Relaxed structures from a DFT study of CH3Cl adsorbed on Ni/Si-terminated NiSi(111)

They can include metastable forms and reference structures, such as a clean host or a free molecule. Learned potentials proposed many of the starting structures, and made any amorphous part.

A slab (CClH3Ni42Si48), relaxed in rev-vdW-DF2 with the first 51 atoms held:
95
Lattice="12.2077 0 0 -3.6401 9.4845 0 0 0 25" pbc="T T F"
Si 10.925 0.632 6
Si 5.643 3.794 6
Si 0.36 6.955 6
Ni 10.224 2.833 6.214
Ni 4.942 5.995 6.214
Ni -0.341 9.156 6.214
Si 5.426 0.475 6.349
Si 0.144 3.637 6.349
Si 7.069 6.798 6.349
Si 1.746 1.488 6.425
Si 8.671 4.65 6.425
Si 3.389 7.811 6.425
Ni 3.874 2.291 6.56
Ni -1.409 5.453 6.56
Ni 5.516 8.614 6.56
Si 8.455 1.331 6.774
Si 3.172 4.492 6.774
Si -2.11 7.654 6.774
Ni 6.365 2.25 7.511
Ni 1.083 5.412 7.511
Ni 8.008 8.573 7.511
Ni -0.119 1.743 7.78
Ni 6.806 4.905 7.78
Ni 1.523 8.066 7.78
Si 9.998 2.662 8.517
Si 4.716 5.824 8.517
Si -0.567 8.985 8.517
Ni 2.372 1.702 8.731
Ni 9.297 4.863 8.731
Ni 4.015 8.025 8.731
Si 6.102 0.357 8.942
Si 4.499 2.505 8.866
Si 0.82 3.518 8.942
Si -0.783 5.667 8.866
Si 7.745 6.68 8.942
Si 6.142 8.828 8.866
Ni 8.229 1.16 9.077
Ni 2.947 4.321 9.077
Ni -2.336 7.483 9.077
Si 0.603 0.2 9.291
Si 7.528 3.361 9.291
Si 2.246 6.522 9.291
Ni 10.721 1.119 10.028
Ni 5.438 4.28 10.028
Ni 0.156 7.441 10.028
Ni 4.236 0.612 10.296
Ni -1.046 3.773 10.296
Ni 5.879 6.934 10.296
Si 2.147 1.531 11.033
Si 9.072 4.692 11.033
Si 3.789 7.854 11.033
Ni 6.727 0.553 11.218
Ni 1.442 3.715 11.227
Ni 8.354 6.888 11.258
Si 8.86 1.349 11.411
Si 3.58 4.498 11.42
Si -1.707 7.662 11.415
Si 5.17 2.362 11.492
Si -0.109 5.525 11.489
Si 6.811 8.705 11.467
Ni 0.383 0.005 11.578
Ni 7.304 3.162 11.573
Ni 2.023 6.326 11.574
Si -0.316 2.227 11.794
Si 6.613 5.378 11.783
Si 1.326 8.546 11.793
Ni 9.769 3.138 12.543
Ni -0.793 9.458 12.536
Ni 4.47 6.293 12.551
Ni 3.287 2.611 12.862
Ni -1.988 5.768 12.858
Ni 4.929 8.948 12.851
Si 6.548 0.292 13.609
Si 1.276 3.456 13.633
Ni 5.722 2.521 13.721
Ni 0.433 5.683 13.721
Si 8.214 6.574 13.67
Ni 7.382 8.833 13.698
Si 0.949 0.04 13.935
Si 7.858 3.201 13.932
Si 2.564 6.352 13.944
Si 9.514 1.243 14.023
Ni -0.487 1.856 13.986
Si 4.21 4.395 14.043
Ni 6.417 5.018 13.977
Si -1.059 7.565 14.027
Ni 1.148 8.184 13.987
Si 5.859 7.232 14.131
Si 4.196 0.902 14.247
Si -1.083 4.059 14.245
H 8.215 0.232 16.557
Cl 4.818 7.352 16.7
H 2.982 8.864 16.664
C 4.003 8.926 17.057
H 4.016 9.053 18.144

A slab (CClH3Ni42Si48), relaxed in rev-vdW-DF2 with the first 51 atoms held:
95
Lattice="12.2077 0 0 -3.6401 9.4845 0 0 0 25" pbc="T T F"
Si 10.925 0.632 6
Si 5.643 3.794 6
Si 0.36 6.955 6
Ni 10.224 2.833 6.214
Ni 4.942 5.995 6.214
Ni -0.341 9.156 6.214
Si 5.426 0.475 6.349
Si 0.144 3.637 6.349
Si 7.069 6.798 6.349
Si 1.746 1.488 6.425
Si 8.671 4.65 6.425
Si 3.389 7.811 6.425
Ni 3.874 2.291 6.56
Ni -1.409 5.453 6.56
Ni 5.516 8.614 6.56
Si 8.455 1.331 6.774
Si 3.172 4.492 6.774
Si -2.11 7.654 6.774
Ni 6.365 2.25 7.511
Ni 1.083 5.412 7.511
Ni 8.008 8.573 7.511
Ni -0.119 1.743 7.78
Ni 6.806 4.905 7.78
Ni 1.523 8.066 7.78
Si 9.998 2.662 8.517
Si 4.716 5.824 8.517
Si -0.567 8.985 8.517
Ni 2.372 1.702 8.731
Ni 9.297 4.863 8.731
Ni 4.015 8.025 8.731
Si 6.102 0.357 8.942
Si 4.499 2.505 8.866
Si 0.82 3.518 8.942
Si -0.783 5.667 8.866
Si 7.745 6.68 8.942
Si 6.142 8.828 8.866
Ni 8.229 1.16 9.077
Ni 2.947 4.321 9.077
Ni -2.336 7.483 9.077
Si 0.603 0.2 9.291
Si 7.528 3.361 9.291
Si 2.246 6.522 9.291
Ni 10.721 1.119 10.028
Ni 5.438 4.28 10.028
Ni 0.156 7.441 10.028
Ni 4.236 0.612 10.296
Ni -1.046 3.773 10.296
Ni 5.879 6.934 10.296
Si 2.147 1.531 11.033
Si 9.072 4.692 11.033
Si 3.789 7.854 11.033
Ni 6.727 0.553 11.218
Ni 1.442 3.715 11.227
Ni 8.354 6.888 11.259
Si 8.86 1.349 11.411
Si 3.58 4.497 11.421
Si -1.707 7.662 11.415
Si 5.17 2.362 11.492
Si -0.109 5.525 11.489
Si 6.811 8.705 11.466
Ni 0.383 0.005 11.578
Ni 7.304 3.162 11.573
Ni 2.024 6.326 11.574
Si -0.316 2.227 11.794
Si 6.614 5.377 11.782
Si 1.327 8.546 11.793
Ni 9.769 3.138 12.543
Ni -0.793 9.458 12.536
Ni 4.47 6.293 12.55
Ni 3.287 2.61 12.862
Ni -1.988 5.768 12.858
Ni 4.929 8.948 12.85
Si 6.548 0.292 13.609
Si 1.276 3.456 13.633
Ni 5.723 2.52 13.721
Ni 0.433 5.683 13.721
Si 8.215 6.572 13.671
Ni 7.383 8.832 13.698
Si 0.949 0.04 13.934
Si 7.859 3.2 13.932
Si 2.564 6.351 13.944
Si 9.515 1.242 14.021
Ni -0.486 1.855 13.986
Si 4.211 4.395 14.043
Ni 6.417 5.016 13.976
Si -1.058 7.565 14.027
Ni 1.149 8.183 13.988
Si 5.86 7.232 14.129
Si 4.196 0.902 14.248
Si -1.083 4.059 14.245
H 8.279 0.231 16.572
H 3.029 8.892 16.647
Cl 4.836 7.347 16.692
C 4.045 8.932 17.055
H 4.044 9.046 18.143

A slab (CClH3Ni42Si48), relaxed in rev-vdW-DF2 with the first 51 atoms held:
95
Lattice="12.2077 0 0 -3.6401 9.4845 0 0 0 25" pbc="T T F"
Si 10.925 0.632 6
Si 5.643 3.794 6
Si 0.36 6.955 6
Ni 10.224 2.833 6.214
Ni 4.942 5.995 6.214
Ni -0.341 9.156 6.214
Si 5.426 0.475 6.349
Si 0.144 3.637 6.349
Si 7.069 6.798 6.349
Si 1.746 1.488 6.425
Si 8.671 4.65 6.425
Si 3.389 7.811 6.425
Ni 3.874 2.291 6.56
Ni -1.409 5.453 6.56
Ni 5.516 8.614 6.56
Si 8.455 1.331 6.774
Si 3.172 4.492 6.774
Si -2.11 7.654 6.774
Ni 6.365 2.25 7.511
Ni 1.083 5.412 7.511
Ni 8.008 8.573 7.511
Ni -0.119 1.743 7.78
Ni 6.806 4.905 7.78
Ni 1.523 8.066 7.78
Si 9.998 2.662 8.517
Si 4.716 5.824 8.517
Si -0.567 8.985 8.517
Ni 2.372 1.702 8.731
Ni 9.297 4.863 8.731
Ni 4.015 8.025 8.731
Si 6.102 0.357 8.942
Si 4.499 2.505 8.866
Si 0.82 3.518 8.942
Si -0.783 5.667 8.866
Si 7.745 6.68 8.942
Si 6.142 8.828 8.866
Ni 8.229 1.16 9.077
Ni 2.947 4.321 9.077
Ni -2.336 7.483 9.077
Si 0.603 0.2 9.291
Si 7.528 3.361 9.291
Si 2.246 6.522 9.291
Ni 10.721 1.119 10.028
Ni 5.438 4.28 10.028
Ni 0.156 7.441 10.028
Ni 4.236 0.612 10.296
Ni -1.046 3.773 10.296
Ni 5.879 6.934 10.296
Si 2.147 1.531 11.033
Si 9.072 4.692 11.033
Si 3.789 7.854 11.033
Ni 6.725 0.554 11.227
Ni 8.369 6.876 11.218
Ni 1.429 3.726 11.259
Si 8.862 1.336 11.421
Si 3.575 4.501 11.415
Si -1.705 7.672 11.411
Si 5.174 2.363 11.489
Si -0.114 5.544 11.466
Si 6.812 8.685 11.492
Ni 0.379 0 11.573
Ni 7.306 3.165 11.574
Ni 2.025 6.328 11.578
Si -0.312 2.216 11.782
Si 6.609 5.385 11.793
Si 1.326 8.55 11.794
Ni 4.49 6.296 12.536
Ni -0.796 9.461 12.543
Ni 9.753 3.131 12.551
Ni 3.295 2.606 12.858
Ni -1.996 5.787 12.851
Ni 4.93 8.933 12.862
Si 6.559 0.294 13.633
Si 8.191 6.615 13.61
Ni 5.715 2.521 13.721
Si 1.289 3.411 13.671
Ni 0.458 5.671 13.698
Ni 7.365 8.844 13.721
Si 0.933 0.039 13.932
Si 7.847 3.189 13.944
Si 2.592 6.363 13.935
Si 9.493 1.233 14.043
Ni -0.508 1.855 13.977
Si 4.225 4.404 14.027
Ni 6.431 5.021 13.988
Si -1.051 7.566 14.022
Ni 1.156 8.178 13.986
Si -1.065 4.071 14.13
Si 4.2 0.897 14.245
Si 5.839 7.225 14.247
H -2.304 6.556 16.568
Cl 10.12 4.189 16.696
H 8.3 5.721 16.652
C 9.317 5.769 17.056
H 9.32 5.888 18.144

A slab (CClH3Ni42Si48), relaxed in rev-vdW-DF2 with the first 51 atoms held:
95
Lattice="12.2077 0 0 -3.6401 9.4845 0 0 0 25" pbc="T T F"
Si 10.925 0.632 6
Si 5.643 3.794 6
Si 0.36 6.955 6
Ni 10.224 2.833 6.214
Ni 4.942 5.995 6.214
Ni -0.341 9.156 6.214
Si 5.426 0.475 6.349
Si 0.144 3.637 6.349
Si 7.069 6.798 6.349
Si 1.746 1.488 6.425
Si 8.671 4.65 6.425
Si 3.389 7.811 6.425
Ni 3.874 2.291 6.56
Ni -1.409 5.453 6.56
Ni 5.516 8.614 6.56
Si 8.455 1.331 6.774
Si 3.172 4.492 6.774
Si -2.11 7.654 6.774
Ni 6.365 2.25 7.511
Ni 1.083 5.412 7.511
Ni 8.008 8.573 7.511
Ni -0.119 1.743 7.78
Ni 6.806 4.905 7.78
Ni 1.523 8.066 7.78
Si 9.998 2.662 8.517
Si 4.716 5.824 8.517
Si -0.567 8.985 8.517
Ni 2.372 1.702 8.731
Ni 9.297 4.863 8.731
Ni 4.015 8.025 8.731
Si 6.102 0.357 8.942
Si 4.499 2.505 8.866
Si 0.82 3.518 8.942
Si -0.783 5.667 8.866
Si 7.745 6.68 8.942
Si 6.142 8.828 8.866
Ni 8.229 1.16 9.077
Ni 2.947 4.321 9.077
Ni -2.336 7.483 9.077
Si 0.603 0.2 9.291
Si 7.528 3.361 9.291
Si 2.246 6.522 9.291
Ni 10.721 1.119 10.028
Ni 5.438 4.28 10.028
Ni 0.156 7.441 10.028
Ni 4.236 0.612 10.296
Ni -1.046 3.773 10.296
Ni 5.879 6.934 10.296
Si 2.147 1.531 11.033
Si 9.072 4.692 11.033
Si 3.789 7.854 11.033
Ni 6.727 0.553 11.218
Ni 1.443 3.715 11.227
Ni 8.354 6.888 11.258
Si 8.86 1.349 11.411
Si 3.58 4.497 11.421
Si -1.707 7.662 11.415
Si 5.17 2.362 11.492
Si -0.109 5.525 11.489
Si 6.811 8.705 11.466
Ni 0.383 0.005 11.578
Ni 7.304 3.162 11.573
Ni 2.024 6.326 11.574
Si -0.316 2.227 11.794
Si 6.614 5.378 11.782
Si 1.327 8.546 11.793
Ni 9.769 3.138 12.543
Ni -0.793 9.458 12.536
Ni 4.47 6.293 12.551
Ni 3.287 2.61 12.863
Ni -1.988 5.768 12.858
Ni 4.929 8.948 12.85
Si 6.548 0.292 13.609
Si 1.276 3.456 13.633
Ni 5.723 2.521 13.721
Ni 0.433 5.683 13.721
Si 8.215 6.573 13.671
Ni 7.383 8.832 13.697
Si 0.949 0.04 13.934
Si 7.859 3.2 13.932
Si 2.565 6.351 13.944
Si 9.515 1.242 14.022
Ni -0.486 1.855 13.986
Si 4.211 4.395 14.043
Ni 6.418 5.017 13.977
Si -1.058 7.565 14.027
Ni 1.149 8.183 13.988
Si 5.86 7.232 14.13
Si 4.196 0.902 14.248
Si -1.083 4.059 14.245
H 8.255 0.234 16.571
H 3.02 8.869 16.647
Cl 4.853 7.354 16.7
C 4.034 8.927 17.056
H 4.029 9.045 18.144

A slab (CClH3Ni42Si48), relaxed in rev-vdW-DF2 with the first 51 atoms held:
95
Lattice="12.2077 0 0 -3.6401 9.4845 0 0 0 25" pbc="T T F"
Si 10.925 0.632 6
Si 5.643 3.794 6
Si 0.36 6.955 6
Ni 10.224 2.833 6.214
Ni 4.942 5.995 6.214
Ni -0.341 9.156 6.214
Si 5.426 0.475 6.349
Si 0.144 3.637 6.349
Si 7.069 6.798 6.349
Si 1.746 1.488 6.425
Si 8.671 4.65 6.425
Si 3.389 7.811 6.425
Ni 3.874 2.291 6.56
Ni -1.409 5.453 6.56
Ni 5.516 8.614 6.56
Si 8.455 1.331 6.774
Si 3.172 4.492 6.774
Si -2.11 7.654 6.774
Ni 6.365 2.25 7.511
Ni 1.083 5.412 7.511
Ni 8.008 8.573 7.511
Ni -0.119 1.743 7.78
Ni 6.806 4.905 7.78
Ni 1.523 8.066 7.78
Si 9.998 2.662 8.517
Si 4.716 5.824 8.517
Si -0.567 8.985 8.517
Ni 2.372 1.702 8.731
Ni 9.297 4.863 8.731
Ni 4.015 8.025 8.731
Si 6.102 0.357 8.942
Si 4.499 2.505 8.866
Si 0.82 3.518 8.942
Si -0.783 5.667 8.866
Si 7.745 6.68 8.942
Si 6.142 8.828 8.866
Ni 8.229 1.16 9.077
Ni 2.947 4.321 9.077
Ni -2.336 7.483 9.077
Si 0.603 0.2 9.291
Si 7.528 3.361 9.291
Si 2.246 6.522 9.291
Ni 10.721 1.119 10.028
Ni 5.438 4.28 10.028
Ni 0.156 7.441 10.028
Ni 4.236 0.612 10.296
Ni -1.046 3.773 10.296
Ni 5.879 6.934 10.296
Si 2.147 1.531 11.033
Si 9.072 4.692 11.033
Si 3.789 7.854 11.033
Ni 1.444 3.715 11.218
Ni 8.367 6.877 11.227
Ni 6.711 0.565 11.259
Si 8.858 1.339 11.415
Si 3.577 4.51 11.411
Si -1.703 7.659 11.42
Si 5.168 2.382 11.466
Si -0.113 5.523 11.492
Si 6.816 8.686 11.489
Ni 0.381 0.003 11.574
Ni 7.308 3.167 11.578
Ni 2.022 6.323 11.573
Si -0.316 2.223 11.793
Si 6.609 5.388 11.794
Si 1.331 8.539 11.782
Ni 9.772 3.135 12.536
Ni 4.486 6.299 12.543
Ni -0.813 9.454 12.551
Ni 3.287 2.626 12.851
Ni -1.996 5.772 12.862
Ni 4.937 8.929 12.858
Si 1.265 3.453 13.609
Si 8.201 6.617 13.633
Si 6.572 0.25 13.671
Ni 5.74 2.509 13.698
Ni 0.44 5.682 13.721
Ni 7.358 8.844 13.721
Si 0.922 0.028 13.944
Si 7.874 3.201 13.935
Si 2.576 6.362 13.932
Si 9.507 1.242 14.027
Ni -0.494 1.86 13.988
Si 4.232 4.404 14.022
Ni 6.439 5.017 13.986
Si -1.072 7.556 14.043
Ni 1.134 8.178 13.977
Si 4.217 0.909 14.129
Si -1.087 4.063 14.247
Si 5.842 7.22 14.245
H 2.967 3.388 16.557
Cl 3.189 1.022 16.692
H 1.367 2.551 16.662
C 2.388 2.603 17.055
H 2.402 2.726 18.142
